Relaxed structures from a DFT study of Pd on Si's site in Si (Fd-3m)

They can include metastable forms and reference structures, such as a clean host or a free molecule. Learned potentials proposed many of the starting structures, and made any amorphous part.

A periodic cell (PdSi511, charge +1, net moment 1 μB), relaxed in r2SCAN:
512
Lattice="21.777 0 0 0 0 21.777 0 -21.777 0" pbc="T T T"
Si 8.17 -19.057 0.001
Si 13.619 -19.058 0.003
Si 5.448 -16.331 -0.001
Si 10.892 -16.335 0.001
Si 2.723 -13.607 -0.001
Si 8.168 -13.61 0
Si 13.611 -13.61 0
Si 19.056 -13.608 -0.001
Si 5.444 -10.887 0
Si 10.889 -10.888 0.001
Si 16.332 -10.888 0.001
Si 21.774 -10.885 0.001
Si 2.721 -8.164 0.001
Si 8.166 -8.166 0.001
Si 13.611 -8.163 0.004
Si 19.049 -8.161 0.005
Si 0 -5.437 0.001
Si 5.445 -5.444 0
Si 10.889 -5.445 0.003
Si 16.318 -5.414 0.025
Si 8.166 -2.723 0.001
Si 13.638 -2.74 0.026
Si 5.446 0.001 -0.001
Si 10.894 -0.006 0.006
Si 17.714 -4.016 1.341
Si 20.439 -1.351 1.349
Si 1.37 -20.41 1.357
Si 6.806 -20.416 1.361
Si 12.268 -20.433 1.358
Si 17.704 -20.396 1.351
Si 4.086 -17.691 1.36
Si 9.537 -17.702 1.36
Si 14.974 -17.689 1.36
Si 20.421 -17.686 1.357
Si 1.363 -14.968 1.36
Si 6.809 -14.973 1.361
Si 12.25 -14.971 1.361
Si 17.694 -14.969 1.36
Si 4.081 -12.246 1.361
Si 9.528 -12.249 1.362
Si 14.971 -12.249 1.362
Si 20.415 -12.248 1.361
Si 1.353 -9.518 1.36
Si 6.805 -9.528 1.362
Si 12.249 -9.527 1.364
Si 17.691 -9.527 1.364
Si 4.084 -6.805 1.361
Si 9.526 -6.807 1.364
Si 14.97 -6.802 1.373
Si 20.401 -6.787 1.356
Si 1.367 -4.081 1.359
Si 6.805 -4.084 1.362
Si 12.248 -4.086 1.372
Si 4.086 -1.36 1.36
Si 9.526 -1.364 1.364
Si 15.035 -1.356 1.353
Si 2.726 -21.774 2.719
Si 19.069 -21.765 2.694
Si 5.446 -19.054 2.721
Si 10.901 -19.067 2.727
Si 0.005 -19.049 2.713
Si 16.337 -19.05 2.718
Si 2.723 -16.331 2.72
Si 8.172 -16.338 2.723
Si 13.611 -16.331 2.722
Si 19.057 -16.329 2.719
Si 0 -13.609 2.721
Si 5.443 -13.612 2.722
Si 10.888 -13.611 2.722
Si 16.333 -13.61 2.722
Si 2.717 -10.883 2.723
Si 8.161 -10.893 2.722
Si 13.609 -10.89 2.723
Si 19.054 -10.888 2.723
Si 5.443 -8.167 2.722
Si 10.876 -8.178 2.724
Si 16.329 -8.169 2.725
Si 21.765 -8.153 2.726
Si 13.586 -5.466 2.73
Si 2.724 -5.443 2.721
Si 8.164 -5.446 2.723
Si 19.029 -5.414 2.737
Si 0.007 -2.718 2.717
Si 5.445 -2.722 2.722
Si 10.883 -2.725 2.726
Si 8.166 -0.001 2.723
Si 13.639 -0.029 2.74
Pd 16.285 -2.784 2.77
Si 17.702 -1.355 4.019
Si 4.085 -20.415 4.082
Si 9.528 -20.419 4.084
Si 14.974 -20.409 4.08
Si 20.425 -20.408 4.081
Si 1.363 -17.692 4.082
Si 6.806 -17.695 4.083
Si 12.252 -17.694 4.082
Si 17.695 -17.689 4.08
Si 4.082 -14.972 4.083
Si 9.528 -14.973 4.083
Si 14.972 -14.97 4.083
Si 20.416 -14.969 4.082
Si 6.802 -12.253 4.084
Si 12.248 -12.251 4.085
Si 1.359 -12.248 4.083
Si 17.692 -12.249 4.084
Si 4.082 -9.527 4.083
Si 9.518 -9.536 4.087
Si 14.968 -9.53 4.086
Si 20.411 -9.524 4.083
Si 1.361 -6.803 4.082
Si 6.803 -6.807 4.085
Si 12.228 -6.825 4.096
Si 17.681 -6.802 4.085
Si 4.084 -4.083 4.083
Si 9.522 -4.087 4.087
Si 20.425 -4.08 4.079
Si 1.366 -1.36 4.08
Si 6.805 -1.362 4.084
Si 12.247 -1.372 4.088
Si 14.897 -4.14 4.156
Si 2.721 -19.056 5.441
Si 8.167 -19.055 5.444
Si 13.609 -19.054 5.446
Si 19.052 -19.057 5.436
Si -0.002 -16.334 5.441
Si 5.443 -16.334 5.443
Si 10.888 -16.334 5.444
Si 16.333 -16.331 5.443
Si 2.72 -13.611 5.443
Si 8.164 -13.613 5.444
Si 13.61 -13.611 5.445
Si 19.054 -13.61 5.443
Si -0.002 -10.886 5.444
Si 5.441 -10.891 5.444
Si 10.885 -10.893 5.446
Si 16.331 -10.89 5.445
Si 2.721 -8.167 5.444
Si 8.161 -8.17 5.446
Si 13.605 -8.175 5.45
Si 19.051 -8.163 5.444
Si 0.002 -5.446 5.445
Si 5.443 -5.445 5.445
Si 2.724 -2.722 5.443
Si 8.163 -2.723 5.446
Si 19.029 -2.74 5.416
Si -0.002 -0.002 5.436
Si 5.444 0 5.444
Si 10.888 -0.002 5.446
Si 16.315 -0.029 5.415
Si 16.324 -5.465 5.467
Si 10.878 -5.45 5.45
Si 13.578 -2.728 5.477
Si 1.359 -20.417 6.803
Si 6.806 -20.417 6.805
Si 12.25 -20.419 6.804
Si 17.697 -20.433 6.786
Si 4.082 -17.695 6.804
Si 9.528 -17.695 6.805
Si 14.972 -17.694 6.803
Si 20.414 -17.696 6.802
Si 1.359 -14.972 6.804
Si 6.804 -14.974 6.805
Si 12.249 -14.974 6.805
Si 17.693 -14.971 6.804
Si 4.08 -12.251 6.805
Si 9.524 -12.254 6.807
Si 14.97 -12.251 6.806
Si 20.414 -12.248 6.804
Si 1.359 -9.527 6.805
Si 6.801 -9.53 6.807
Si 12.244 -9.534 6.811
Si 17.69 -9.527 6.806
Si 4.081 -6.805 6.805
Si 9.519 -6.811 6.811
Si 14.958 -6.825 6.826
Si 20.412 -6.804 6.804
Si 1.361 -4.082 6.803
Si 6.803 -4.085 6.807
Si 12.223 -4.096 6.831
Si 17.682 -4.086 6.806
Si 4.084 -1.361 6.805
Si 9.525 -1.364 6.807
Si 14.967 -1.372 6.807
Si 20.4 -1.357 6.787
Si 5.443 -19.056 8.165
Si 10.888 -19.056 8.166
Si 16.327 -19.068 8.153
Si 21.775 -19.057 8.162
Si 2.721 -16.333 8.164
Si 8.166 -16.334 8.166
Si 13.61 -16.334 8.166
Si 19.053 -16.334 8.163
Si -0.002 -13.611 8.164
Si 5.443 -13.612 8.166
Si 10.887 -13.614 8.167
Si 16.332 -13.611 8.166
Si 2.72 -10.889 8.166
Si 8.164 -10.891 8.167
Si 13.608 -10.893 8.17
Si 19.054 -10.888 8.165
Si 5.44 -8.168 8.167
Si 10.885 -8.169 8.169
Si 16.331 -8.178 8.178
Si 21.775 -8.166 8.165
Si 2.721 -5.444 8.166
Si 8.161 -5.446 8.17
Si 13.604 -5.45 8.176
Si 19.051 -5.445 8.165
Si 5.443 -2.722 8.167
Si 10.872 -2.723 8.182
Si 16.329 -2.725 8.171
Si 21.765 -2.727 8.153
Si 2.72 -0.001 8.163
Si 8.165 0 8.167
Si 13.609 -0.002 8.166
Si 19.048 -0.006 8.161
Si 4.082 -20.417 9.526
Si 9.527 -20.417 9.527
Si 14.971 -20.419 9.526
Si 20.414 -20.417 9.522
Si 1.36 -17.694 9.525
Si 6.804 -17.695 9.527
Si 12.249 -17.695 9.527
Si 17.694 -17.702 9.518
Si 4.082 -14.973 9.527
Si 9.526 -14.974 9.528
Si 14.971 -14.973 9.526
Si 20.414 -14.973 9.525
Si 1.359 -12.25 9.527
Si 6.803 -12.251 9.528
Si 12.247 -12.254 9.53
Si 17.692 -12.249 9.527
Si 4.08 -9.529 9.528
Si 9.524 -9.531 9.53
Si 14.967 -9.536 9.536
Si 20.414 -9.527 9.526
Si 1.359 -6.805 9.526
Si 6.8 -6.808 9.53
Si 12.243 -6.811 9.535
Si 17.69 -6.806 9.528
Si 4.081 -4.083 9.527
Si 9.516 -4.087 9.538
Si 14.967 -4.087 9.532
Si 20.412 -4.084 9.525
Si 1.352 -1.36 9.518
Si 6.804 -1.362 9.528
Si 12.247 -1.364 9.529
Si 17.691 -1.364 9.528
Si 2.721 -19.055 10.886
Si 8.166 -19.056 10.888
Si 13.61 -19.055 10.887
Si 19.053 -19.057 10.884
Si -0.001 -16.333 10.885
Si 5.444 -16.333 10.888
Si 10.888 -16.334 10.889
Si 16.331 -16.338 10.882
Si 2.721 -13.611 10.887
Si 8.165 -13.612 10.889
Si 13.61 -13.613 10.89
Si 19.054 -13.61 10.886
Si -0.002 -10.888 10.888
Si 5.443 -10.889 10.889
Si 10.887 -10.891 10.89
Si 16.332 -10.893 10.893
Si 2.72 -8.167 10.888
Si 8.164 -8.168 10.891
Si 13.608 -8.17 10.893
Si 19.054 -8.166 10.888
Si -0.001 -5.444 10.887
Si 5.441 -5.445 10.89
Si 10.884 -5.446 10.894
Si 16.331 -5.446 10.891
Si 2.717 -2.723 10.883
Si 8.16 -2.722 10.895
Si 13.608 -2.723 10.891
Si 19.054 -2.723 10.888
Si 5.444 0 10.887
Si 10.888 0 10.889
Si 16.331 -0.001 10.888
Si 21.774 -0.001 10.884
Si 1.36 -20.416 12.245
Si 6.805 -20.417 12.249
Si 12.25 -20.417 12.249
Si 17.693 -20.416 12.248
Si 4.083 -17.694 12.248
Si 14.972 -17.695 12.248
Si 20.415 -17.694 12.245
Si 1.36 -14.972 12.248
Si 6.805 -14.973 12.25
Si 17.694 -14.973 12.245
Si 4.082 -12.25 12.25
Si 20.415 -12.249 12.248
Si 1.359 -9.527 12.25
Si 17.692 -9.527 12.249
Si 20.415 -6.805 12.248
Si 1.359 -4.083 12.248
Si 17.693 -4.084 12.249
Si 4.081 -1.361 12.246
Si 9.527 -1.362 12.25
Si 14.97 -1.362 12.25
Si 20.415 -1.361 12.248
Si 9.527 -17.695 12.25
Si 12.249 -14.974 12.251
Si 9.526 -12.251 12.251
Si 14.97 -12.253 12.253
Si 6.803 -9.529 12.251
Si 12.247 -9.53 12.254
Si 4.081 -6.806 12.25
Si 9.524 -6.808 12.254
Si 14.97 -6.807 12.251
Si 6.801 -4.084 12.253
Si 12.247 -4.085 12.251
Si 0.001 -19.054 13.606
Si 5.445 -19.055 13.609
Si 10.89 -19.056 13.611
Si 16.333 -19.054 13.609
Si 2.723 -16.332 13.609
Si 8.167 -16.333 13.611
Si 13.611 -16.334 13.611
Si 19.055 -16.331 13.607
Si 0 -13.609 13.609
Si 5.444 -13.61 13.61
Si 10.888 -13.612 13.612
Si 16.332 -13.612 13.612
Si 2.721 -10.888 13.61
Si 8.166 -10.889 13.612
Si 13.61 -10.891 13.613
Si 19.054 -10.887 13.61
Si -0.001 -8.165 13.61
Si 5.443 -8.166 13.612
Si 10.887 -8.168 13.614
Si 16.332 -8.167 13.611
Si 2.721 -5.443 13.61
Si 8.164 -5.445 13.613
Si 13.61 -5.445 13.611
Si 19.055 -5.444 13.61
Si 0 -2.721 13.608
Si 5.443 -2.722 13.612
Si 10.888 -2.722 13.611
Si 16.333 -2.722 13.61
Si 2.723 0.001 13.607
Si 8.168 0 13.611
Si 13.611 0 13.61
Si 19.056 0.001 13.608
Si 4.085 -20.416 14.97
Si 9.529 -20.417 14.973
Si 14.972 -20.415 14.969
Si 20.417 -20.414 14.967
Si 1.362 -17.693 14.969
Si 6.806 -17.694 14.971
Si 12.251 -17.695 14.973
Si 17.694 -17.691 14.968
Si 4.083 -14.971 14.971
Si 9.528 -14.973 14.973
Si 14.972 -14.972 14.973
Si 20.416 -14.97 14.969
Si 12.249 -12.251 14.974
Si 1.361 -12.248 14.971
Si 6.805 -12.25 14.973
Si 17.694 -12.246 14.973
Si 4.082 -9.527 14.972
Si 9.526 -9.529 14.974
Si 14.971 -9.527 14.973
Si 20.415 -9.526 14.972
Si 1.36 -6.805 14.972
Si 6.804 -6.806 14.974
Si 12.249 -6.805 14.974
Si 17.693 -6.805 14.97
Si 4.083 -4.083 14.971
Si 9.528 -4.083 14.973
Si 14.972 -4.083 14.97
Si 20.416 -4.082 14.969
Si 1.363 -1.36 14.968
Si 6.809 -1.361 14.973
Si 12.25 -1.361 14.971
Si 17.695 -1.36 14.968
Si 0.005 -21.773 16.326
Si 16.335 -21.774 16.329
Si 2.725 -19.053 16.329
Si 8.169 -19.055 16.333
Si 13.614 -19.056 16.334
Si 19.059 -19.049 16.326
Si 0.002 -16.33 16.329
Si 5.446 -16.332 16.332
Si 10.89 -16.333 16.334
Si 16.335 -16.331 16.331
Si 2.723 -13.609 16.332
Si 8.167 -13.611 16.333
Si 13.612 -13.611 16.334
Si 19.055 -13.607 16.331
Si -0.001 -10.886 16.332
Si 5.444 -10.888 16.333
Si 10.888 -10.889 16.335
Si 16.332 -10.883 16.338
Si 2.721 -8.164 16.333
Si 8.166 -8.167 16.335
Si 13.61 -8.167 16.334
Si 19.053 -8.164 16.333
Si -0.001 -5.441 16.333
Si 5.444 -5.443 16.334
Si 10.888 -5.444 16.334
Si 16.333 -5.443 16.331
Si 2.725 -2.72 16.33
Si 8.172 -2.723 16.338
Si 13.611 -2.722 16.331
Si 19.057 -2.719 16.328
Si 5.448 0.001 16.331
Si 10.891 -0.001 16.334
Si 1.365 -20.413 17.69
Si 6.809 -20.416 17.694
Si 12.252 -20.417 17.695
Si 17.697 -20.41 17.685
Si 4.086 -17.693 17.693
Si 9.53 -17.694 17.695
Si 14.973 -17.692 17.692
Si 20.418 -17.69 17.69
Si 1.362 -14.969 17.693
Si 6.806 -14.972 17.694
Si 12.251 -14.972 17.695
Si 17.694 -14.968 17.692
Si 9.528 -12.25 17.696
Si 4.083 -12.248 17.694
Si 14.972 -12.248 17.696
Si 20.415 -12.246 17.694
Si 1.36 -9.525 17.694
Si 6.805 -9.527 17.695
Si 12.25 -9.527 17.696
Si 17.695 -9.518 17.702
Si 4.083 -6.805 17.695
Si 9.528 -6.805 17.695
Si 14.972 -6.803 17.693
Si 20.415 -6.804 17.694
Si 1.365 -4.082 17.689
Si 6.807 -4.083 17.695
Si 12.252 -4.082 17.693
Si 17.695 -4.081 17.688
Si 4.087 -1.36 17.691
Si 9.537 -1.36 17.702
Si 14.974 -1.36 17.688
Si 20.422 -1.358 17.684
Si 2.729 -21.773 19.049
Si 19.066 -21.766 19.04
Si 0.005 -19.049 19.049
Si 16.341 -19.05 19.049
Si 19.058 -16.327 19.05
Si 0.009 -2.713 19.045
Si 16.337 -2.718 19.048
Si 5.449 -19.054 19.054
Si 10.892 -19.057 19.057
Si 2.725 -16.33 19.053
Si 8.169 -16.333 19.055
Si 13.614 -16.334 19.056
Si 0.001 -13.607 19.054
Si 5.446 -13.609 19.055
Si 10.89 -13.611 19.056
Si 16.334 -13.609 19.054
Si 2.722 -10.886 19.055
Si 8.167 -10.888 19.056
Si 13.611 -10.886 19.056
Si 19.053 -10.885 19.057
Si -0.002 -8.163 19.056
Si 5.444 -8.165 19.056
Si 10.889 -8.166 19.057
Si 16.328 -8.153 19.067
Si 2.722 -5.441 19.055
Si 8.168 -5.444 19.056
Si 13.609 -5.446 19.053
Si 19.054 -5.437 19.055
Si 5.446 -2.721 19.054
Si 10.901 -2.727 19.067
Si 8.17 -0.001 19.057
Si 13.618 -0.003 19.056
Si 4.087 -20.414 20.414
Si 9.532 -20.417 20.417
Si 14.973 -20.408 20.407
Si 20.422 -20.41 20.409
Si 1.364 -17.69 20.413
Si 6.809 -17.694 20.416
Si 12.252 -17.696 20.417
Si 17.697 -17.686 20.411
Si 4.085 -14.97 20.415
Si 9.529 -14.973 20.417
Si 14.972 -14.969 20.415
Si 20.417 -14.968 20.414
Si 1.36 -12.246 20.416
Si 6.806 -12.249 20.417
Si 12.25 -12.248 20.417
Si 17.693 -12.248 20.417
Si 4.083 -9.526 20.416
Si 9.528 -9.527 20.417
Si 14.971 -9.524 20.42
Si 20.414 -9.522 20.417
Si 1.361 -6.804 20.416
Si 6.806 -6.805 20.417
Si 12.251 -6.804 20.419
Si 17.699 -6.787 20.431
Si 4.086 -4.082 20.415
Si 9.529 -4.084 20.419
Si 14.975 -4.08 20.407
Si 20.431 -4.083 20.401
Si 1.37 -1.358 20.409
Si 6.807 -1.361 20.416
Si 12.267 -1.357 20.431
Si 17.705 -1.351 20.393
Si 0.015 -21.766 21.765
Si 16.36 -21.765 21.763
Si 2.728 -19.049 21.773
Si 19.065 -19.042 21.766
Si 0.005 -16.327 21.773
Si 16.335 -16.329 21.774
Si 2.726 -2.719 21.774
Si 19.079 -2.694 21.753
